Relaxed structures from a DFT study of atomic Mo adsorbed on Mo(321) precovered with 7.2 C per nm²

They can include metastable forms and reference structures, such as a clean host or a free molecule. Learned potentials proposed many of the starting structures, and made any amorphous part.

A slab (C8Mo67), relaxed in rev-vdW-DF2 with the first 30 atoms held:
75
Lattice="9.9571 0 0 -1.9914 11.1768 0 0 0 22.5" pbc="T T F"
Mo 0 0 6
Mo 7.966 1.863 6
Mo 5.974 3.726 6
Mo 3.983 5.588 6
Mo 1.991 7.451 6
Mo 0 9.314 6
Mo 2.987 0.532 6.841
Mo 0.996 2.395 6.841
Mo 8.961 4.258 6.841
Mo 6.97 6.121 6.841
Mo 4.978 7.983 6.841
Mo 2.987 9.846 6.841
Mo 5.974 1.065 7.683
Mo 3.983 2.927 7.683
Mo 1.991 4.79 7.683
Mo 0 6.653 7.683
Mo 7.966 8.516 7.683
Mo 5.974 10.379 7.683
Mo 8.961 1.597 8.525
Mo 6.97 3.46 8.525
Mo 4.978 5.322 8.525
Mo 2.987 7.185 8.525
Mo 0.996 9.048 8.525
Mo -0.996 10.911 8.525
Mo 3.983 0.266 9.366
Mo 1.991 2.129 9.366
Mo 0 3.992 9.366
Mo 7.966 5.854 9.366
Mo 5.974 7.717 9.366
Mo 3.983 9.58 9.366
Mo 4.956 2.659 10.134
Mo 7 0.775 10.18
Mo 2.967 4.5 10.18
Mo 0.964 6.377 10.205
Mo -0.975 8.225 10.204
Mo 6.987 10.115 10.206
Mo 8.023 3.177 11.015
Mo 4.019 6.934 11.022
Mo 0.055 1.321 11.056
Mo 6.028 5.064 11.062
Mo 2.014 8.744 11.06
Mo 0.061 10.648 11.085
Mo 7.025 7.439 11.874
Mo 3.024 11.128 11.874
Mo 3.03 1.873 11.987
Mo 0.962 3.7 11.991
Mo 8.931 5.54 11.985
Mo 5.058 9.325 11.954
Mo 5.975 2.375 12.513
Mo 2.091 6.031 12.622
Mo 4.073 4.288 12.667
Mo 8.134 9.746 12.698
Mo 8.035 0.516 12.789
Mo 0.057 7.922 12.872
Mo 5.037 6.956 13.547
Mo 1.086 10.627 13.484
Mo 0.731 1.218 13.64
Mo 2.709 8.479 13.599
Mo 8.37 3.147 13.698
C 2.737 1.389 14.221
C 0.346 3.199 14.204
Mo 7.838 7.139 14.226
Mo 4.06 10.949 14.215
C 6.914 1.712 14.307
Mo 6.063 4.739 14.255
C 8.133 5.096 14.303
C 4.556 8.9 14.316
C 7.466 11.009 14.311
Mo 2.324 3.435 14.444
Mo 0.249 5.316 14.374
C 1.411 7.099 14.457
Mo 4.645 2.033 14.582
Mo 6.474 9.31 14.642
Mo 3.159 5.887 14.993
C 4.264 4.053 15.057

A slab (C8Mo67), relaxed in rev-vdW-DF2 with the first 30 atoms held:
75
Lattice="9.9571 0 0 -1.9914 11.1768 0 0 0 22.5" pbc="T T F"
Mo 0 0 6
Mo 7.966 1.863 6
Mo 5.974 3.726 6
Mo 3.983 5.588 6
Mo 1.991 7.451 6
Mo 0 9.314 6
Mo 2.987 0.532 6.841
Mo 0.996 2.395 6.841
Mo 8.961 4.258 6.841
Mo 6.97 6.121 6.841
Mo 4.978 7.983 6.841
Mo 2.987 9.846 6.841
Mo 5.974 1.065 7.683
Mo 3.983 2.927 7.683
Mo 1.991 4.79 7.683
Mo 0 6.653 7.683
Mo 7.966 8.516 7.683
Mo 5.974 10.379 7.683
Mo 8.961 1.597 8.525
Mo 6.97 3.46 8.525
Mo 4.978 5.322 8.525
Mo 2.987 7.185 8.525
Mo 0.996 9.048 8.525
Mo -0.996 10.911 8.525
Mo 3.983 0.266 9.366
Mo 1.991 2.129 9.366
Mo 0 3.992 9.366
Mo 7.966 5.854 9.366
Mo 5.974 7.717 9.366
Mo 3.983 9.58 9.366
Mo 4.95 2.663 10.14
Mo 6.968 0.773 10.186
Mo 2.974 4.492 10.181
Mo 0.976 6.377 10.201
Mo -0.971 8.235 10.205
Mo 6.973 10.112 10.156
Mo 0.038 1.331 11.022
Mo 8.022 3.196 11.021
Mo 4.04 6.937 11.034
Mo 6.03 5.071 11.084
Mo 2.029 8.77 11.093
Mo 0.062 10.63 11.074
Mo 7.046 7.459 11.859
Mo 5.03 9.326 11.947
Mo 3.016 11.134 11.926
Mo 3.001 1.819 12.004
Mo 0.968 3.695 11.992
Mo 8.951 5.549 11.977
Mo 5.971 2.372 12.518
Mo 2.148 6.022 12.613
Mo 8.005 9.858 12.601
Mo 8.032 0.549 12.698
Mo 4.069 4.235 12.676
Mo 0.102 7.872 12.877
Mo 0.738 1.242 13.53
Mo 5.083 6.973 13.566
Mo 2.737 8.495 13.637
Mo 8.378 3.145 13.687
Mo 0.76 10.433 13.69
C 2.707 1.302 14.233
C 0.351 3.166 14.194
Mo 6.087 4.752 14.242
Mo 7.946 7.234 14.236
Mo 4.146 10.963 14.231
C 6.967 1.72 14.307
C 8.16 5.144 14.276
C 4.611 8.911 14.339
C -0.894 9.219 14.28
Mo 0.285 5.288 14.363
C 1.488 7.039 14.449
Mo 4.615 1.953 14.546
Mo 2.345 3.396 14.466
Mo 6.55 9.33 14.531
C 4.295 4.014 15.035
Mo 3.217 5.851 14.989

A slab (C8Mo66), relaxed in rev-vdW-DF2 with the first 30 atoms held:
74
Lattice="9.9571 0 0 -1.9914 11.1768 0 0 0 22.5" pbc="T T F"
Mo 0 0 6
Mo 7.966 1.863 6
Mo 5.974 3.726 6
Mo 3.983 5.588 6
Mo 1.991 7.451 6
Mo 0 9.314 6
Mo 2.987 0.532 6.841
Mo 0.996 2.395 6.841
Mo 8.961 4.258 6.841
Mo 6.97 6.121 6.841
Mo 4.978 7.983 6.841
Mo 2.987 9.846 6.841
Mo 5.974 1.065 7.683
Mo 3.983 2.927 7.683
Mo 1.991 4.79 7.683
Mo 0 6.653 7.683
Mo 7.966 8.516 7.683
Mo 5.974 10.379 7.683
Mo 8.961 1.597 8.525
Mo 6.97 3.46 8.525
Mo 4.978 5.322 8.525
Mo 2.987 7.185 8.525
Mo 0.996 9.048 8.525
Mo -0.996 10.911 8.525
Mo 3.983 0.266 9.366
Mo 1.991 2.129 9.366
Mo 0 3.992 9.366
Mo 7.966 5.854 9.366
Mo 5.974 7.717 9.366
Mo 3.983 9.58 9.366
Mo 4.957 2.662 10.12
Mo 2.961 4.51 10.141
Mo 7.014 0.771 10.176
Mo 0.966 6.377 10.223
Mo -0.988 8.223 10.196
Mo 6.99 10.105 10.216
Mo 8.051 3.18 11.02
Mo 6.024 5.05 11.042
Mo 4.012 6.943 11.044
Mo 0.08 1.33 11.082
Mo 2.014 8.762 11.062
Mo 0.062 10.664 11.082
Mo 6.973 7.417 11.933
Mo 3.035 11.13 11.872
Mo 3.05 1.877 11.982
Mo 1.006 3.704 11.998
Mo 8.925 5.524 11.999
Mo 5.074 9.311 11.961
Mo 6.019 2.359 12.471
Mo 3.985 4.316 12.623
Mo 2.078 6.062 12.626
Mo 8.144 9.78 12.685
Mo 8.069 0.519 12.797
Mo -0.017 7.951 12.774
Mo 4.981 6.889 13.517
Mo 1.11 10.689 13.5
Mo 2.639 8.455 13.627
Mo 0.781 1.248 13.7
Mo 8.48 3.099 13.695
Mo 6.242 4.691 13.962
C 0.458 3.246 14.23
Mo 7.877 7.143 14.249
Mo 4.089 10.916 14.194
C 2.799 1.453 14.264
C 6.958 1.722 14.289
C 8.239 5.095 14.263
C 4.52 8.844 14.279
C 7.512 11.005 14.336
Mo 0.29 5.363 14.366
C 1.276 7.163 14.358
Mo 2.474 3.474 14.451
Mo 4.768 2.032 14.557
Mo 6.457 9.301 14.56
C 4.441 4.16 14.758
